Relaxed surfaces of Zr2NbC2 (C2/m)

Miller indices refer to the conventional cell with roughly a = 5.7 Å, b = 9.8 Å, c = 5.7 Å, beta = 109.5°. A slab's termination, or an adsorbate's site, needn't be the most stable one. Unless it was free, the lattice is the bulk crystal's, which may come from another functional.

A (131) slab (16 C, 8 Nb and 16 Zr atoms), relaxed in r2SCAN:
40
Lattice="7.364 0 0 2.7193 8.5577 0 0 0 22.2328" pbc="T T F"
C 4.077 1.054 7.537
C 6.913 2.503 7.563
Zr 4.703 3.158 7.57
C 2.408 3.962 7.621
C 8.292 6.796 7.619
Zr 1.78 1.796 7.696
Zr 3.02 6.115 7.675
Zr 6.201 7.491 7.692
Nb 7.705 4.55 7.817
Nb 6.122 0.47 7.87
C 1.816 1.785 9.944
Nb 2.419 3.982 9.853
C 7.665 4.611 9.939
C 3.185 6.043 9.917
Zr 8.301 6.772 9.936
Zr 3.969 1.12 9.974
Zr 7.018 2.461 9.981
Zr 5.417 5.326 10.003
C 6.05 7.492 9.978
Nb 3.955 8.119 10.045
Zr 1.824 1.774 12.23
Nb 6.006 7.539 12.188
Zr 6.304 0.328 12.297
C 4.057 1.057 12.316
C 6.941 2.489 12.294
Zr 7.588 4.639 12.252
C 5.426 5.315 12.289
Zr 3.273 5.98 12.259
C 3.911 8.166 12.255
Nb 4.822 3.118 12.379
Nb 6.901 2.55 14.416
Nb 8.483 6.631 14.363
Zr 5.462 5.304 14.537
Zr 3.76 8.167 14.541
C 6.313 0.304 14.614
Zr 4.221 0.985 14.558
C 4.833 3.139 14.612
Zr 2.539 3.942 14.663
C 7.693 4.597 14.67
C 3.164 6.046 14.696

A (131) slab with H added as an adsorbate (16 C, 1 H, 8 Nb and 16 Zr atoms), relaxed in r2SCAN with the first 20 atoms held:
41
Lattice="7.364 0 0 2.7193 8.5577 0 0 0 22.2328" pbc="T T F"
C 4.077 1.054 6.287
C 6.913 2.503 6.313
Zr 4.703 3.158 6.32
Zr 1.78 1.796 6.446
C 2.408 3.962 6.371
Zr 3.02 6.115 6.425
C 8.292 6.796 6.369
Zr 6.201 7.491 6.442
Nb 6.122 0.47 6.62
Nb 7.705 4.55 6.567
Nb 2.419 3.982 8.603
Zr 3.969 1.12 8.724
C 1.816 1.785 8.694
Zr 7.018 2.461 8.731
C 7.665 4.611 8.689
C 3.185 6.043 8.667
Zr 8.301 6.772 8.686
C 6.05 7.492 8.728
Zr 5.417 5.326 8.753
Nb 3.955 8.119 8.795
Nb 6.006 7.541 10.938
Zr 6.306 0.326 11.048
Zr 1.828 1.781 10.971
C 6.944 2.49 11.046
Zr 7.592 4.647 11.001
C 5.428 5.317 11.044
Zr 3.274 5.98 11.012
C 3.912 8.169 11.003
C 4.06 1.057 11.067
Nb 4.831 3.118 11.133
Nb 8.502 6.628 13.148
Nb 6.909 2.55 13.166
Zr 4.237 0.971 13.306
H 1.709 1.799 13.306
Zr 5.465 5.303 13.295
Zr 3.763 8.159 13.289
C 6.322 0.317 13.379
C 4.835 3.133 13.364
Zr 2.548 3.948 13.392
C 7.699 4.598 13.43
C 3.186 6.041 13.464

A (131) slab with H added as an adsorbate (16 C, 1 H, 8 Nb and 16 Zr atoms), relaxed in r2SCAN with the first 20 atoms held:
41
Lattice="7.364 0 0 2.7193 8.5577 0 0 0 22.2328" pbc="T T F"
C 4.077 1.054 6.287
C 6.913 2.503 6.313
Zr 4.703 3.158 6.32
Zr 1.78 1.796 6.446
C 2.408 3.962 6.371
Zr 3.02 6.115 6.425
C 8.292 6.796 6.369
Zr 6.201 7.491 6.442
Nb 6.122 0.47 6.62
Nb 7.705 4.55 6.567
Nb 2.419 3.982 8.603
Zr 3.969 1.12 8.724
C 1.816 1.785 8.694
Zr 7.018 2.461 8.731
C 7.665 4.611 8.689
C 3.185 6.043 8.667
Zr 8.301 6.772 8.686
C 6.05 7.492 8.728
Zr 5.417 5.326 8.753
Nb 3.955 8.119 8.795
Nb 6.008 7.537 10.932
Zr 1.82 1.777 10.979
C 6.934 2.484 11.048
Zr 7.587 4.634 11.008
C 5.427 5.312 11.04
Zr 3.28 5.988 11.011
C 3.919 8.166 11.012
Zr 6.302 0.325 11.06
C 4.057 1.054 11.068
Nb 4.811 3.113 11.129
Nb 8.51 6.634 13.091
Nb 6.88 2.543 13.16
Zr 4.174 0.946 13.341
Zr 5.465 5.298 13.283
Zr 3.81 8.198 13.343
C 6.322 0.311 13.372
C 4.811 3.133 13.354
Zr 2.543 3.955 13.428
C 7.694 4.601 13.419
C 3.182 6.057 13.443
H 2.643 0.281 14.573

A (131) slab with H added as an adsorbate (16 C, 1 H, 8 Nb and 16 Zr atoms), relaxed in r2SCAN with the first 20 atoms held:
41
Lattice="7.364 0 0 2.7193 8.5577 0 0 0 22.2328" pbc="T T F"
C 4.077 1.054 6.287
C 6.913 2.503 6.313
Zr 4.703 3.158 6.32
Zr 1.78 1.796 6.446
C 2.408 3.962 6.371
Zr 3.02 6.115 6.425
C 8.292 6.796 6.369
Zr 6.201 7.491 6.442
Nb 6.122 0.47 6.62
Nb 7.705 4.55 6.567
Nb 2.419 3.982 8.603
Zr 3.969 1.12 8.724
C 1.816 1.785 8.694
Zr 7.018 2.461 8.731
C 7.665 4.611 8.689
C 3.185 6.043 8.667
Zr 8.301 6.772 8.686
C 6.05 7.492 8.728
Zr 5.417 5.326 8.753
Nb 3.955 8.119 8.795
Nb 6.008 7.539 10.928
Zr 6.309 0.325 11.049
Zr 1.825 1.78 10.979
Zr 7.593 4.643 11.002
C 5.427 5.316 11.038
Zr 3.272 5.98 11.009
C 3.913 8.168 10.999
C 4.064 1.055 11.06
C 6.942 2.491 11.053
Nb 4.829 3.114 11.132
Nb 8.501 6.632 13.139
Nb 6.902 2.552 13.176
H 6.153 7.441 13.16
Zr 4.222 0.998 13.299
Zr 5.456 5.291 13.28
Zr 3.759 8.174 13.283
C 6.314 0.301 13.38
C 4.831 3.137 13.369
Zr 2.54 3.94 13.424
C 7.692 4.596 13.431
C 3.177 6.045 13.453

A (131) slab with OH added as an adsorbate (16 C, 1 H, 8 Nb, 1 O and 16 Zr atoms), relaxed in r2SCAN with the first 20 atoms held:
42
Lattice="7.364 0 0 2.7193 8.5577 0 0 0 22.2328" pbc="T T F"
C 4.077 1.054 6.287
C 6.913 2.503 6.313
Zr 4.703 3.158 6.32
Zr 1.78 1.796 6.446
C 2.408 3.962 6.371
Zr 3.02 6.115 6.425
C 8.292 6.796 6.369
Zr 6.201 7.491 6.442
Nb 6.122 0.47 6.62
Nb 7.705 4.55 6.567
Nb 2.419 3.982 8.603
Zr 3.969 1.12 8.724
C 1.816 1.785 8.694
Zr 7.018 2.461 8.731
C 7.665 4.611 8.689
C 3.185 6.043 8.667
Zr 8.301 6.772 8.686
C 6.05 7.492 8.728
Zr 5.417 5.326 8.753
Nb 3.955 8.119 8.795
Nb 6.013 7.538 10.934
Zr 1.825 1.774 10.978
C 6.938 2.484 11.049
Zr 7.59 4.634 11.001
C 5.428 5.309 11.038
Zr 3.284 5.99 11.014
C 3.92 8.167 11.012
Zr 6.307 0.325 11.059
C 4.062 1.051 11.066
Nb 4.807 3.107 11.129
Nb 8.511 6.633 13.076
Nb 6.884 2.542 13.152
C 4.823 3.133 13.341
Zr 5.467 5.287 13.274
C 6.32 0.309 13.37
Zr 4.184 0.945 13.36
Zr 2.55 3.966 13.43
C 7.699 4.6 13.418
C 3.185 6.062 13.442
Zr 3.81 8.2 13.363
O 2.629 0.345 14.789
H 5.556 8.453 15.613
